Relaxed surfaces of RhNaZn6F28K10N2H8 (P1)

Miller indices refer to the conventional cell with roughly a = 8.1 Å, b = 8.1 Å, c = 11.0 Å, alpha = 79.3°, beta = 80.0°, gamma = 90.0°. A slab's termination, or an adsorbate's site, needn't be the most stable one. Unless it was free, the lattice is the bulk crystal's, which may come from another functional.

A (001) slab (28 F, 8 H, 10 K, 2 N, 1 Na, 1 Rh and 6 Zn atoms), relaxed in r2SCAN+rVV10 with the first 11 atoms held:
56
Lattice="8.0965 0 0 0.0232 8.133 0 0 0 25.6411" pbc="T T F"
F 1.741 7.971 10.877
K 3.8 8.093 12.645
K 3.807 4.044 12.692
K 7.821 4.042 12.676
K 7.812 8.075 12.687
F 5.747 1.95 12.822
F 5.82 6.115 12.756
F 1.749 5.996 12.891
F 1.835 2.081 12.97
F 5.833 4.016 14.721
F 1.688 0.013 14.788
H 4.22 0.095 7.91
H 2.801 0.912 8.477
F 1.747 2.004 8.452
N 3.478 0.085 8.601
H 2.96 7.329 8.565
F 5.914 2.087 8.663
F 5.911 5.933 8.668
F 1.795 6.062 8.677
K 7.823 0.006 8.898
K 3.785 3.982 8.883
K 7.881 3.978 8.873
H 3.926 0.162 9.516
Zn 5.802 1.999 10.624
Zn 5.8 6.061 10.601
Na 1.758 1.982 10.673
Zn 1.769 6.056 10.68
F 5.762 8.069 10.724
F 3.887 2.043 10.824
F 1.73 4.132 10.817
F 5.837 4.053 10.846
F 3.806 6.008 10.827
F 7.814 6.087 10.807
F 7.72 1.952 10.892
Zn 5.795 1.998 14.74
Zn 5.804 6.058 14.703
F 7.834 6.024 14.831
Zn 1.77 6.056 14.809
F 3.787 6.109 14.82
F 3.74 1.906 14.936
Rh 1.765 1.985 14.909
F 7.877 2.045 14.852
F 5.852 8.108 14.857
F 1.869 3.97 15.02
H 3.455 4.097 16.069
K 7.792 4.088 16.625
K 3.803 8.002 16.645
K 7.797 8.035 16.636
F 5.82 2.029 16.758
F 5.809 6.05 16.792
F 1.703 6.169 16.775
F 1.673 1.862 16.908
H 4.631 3.203 16.891
N 4.038 4.063 16.911
H 4.67 4.902 16.913
H 3.407 4.065 17.704
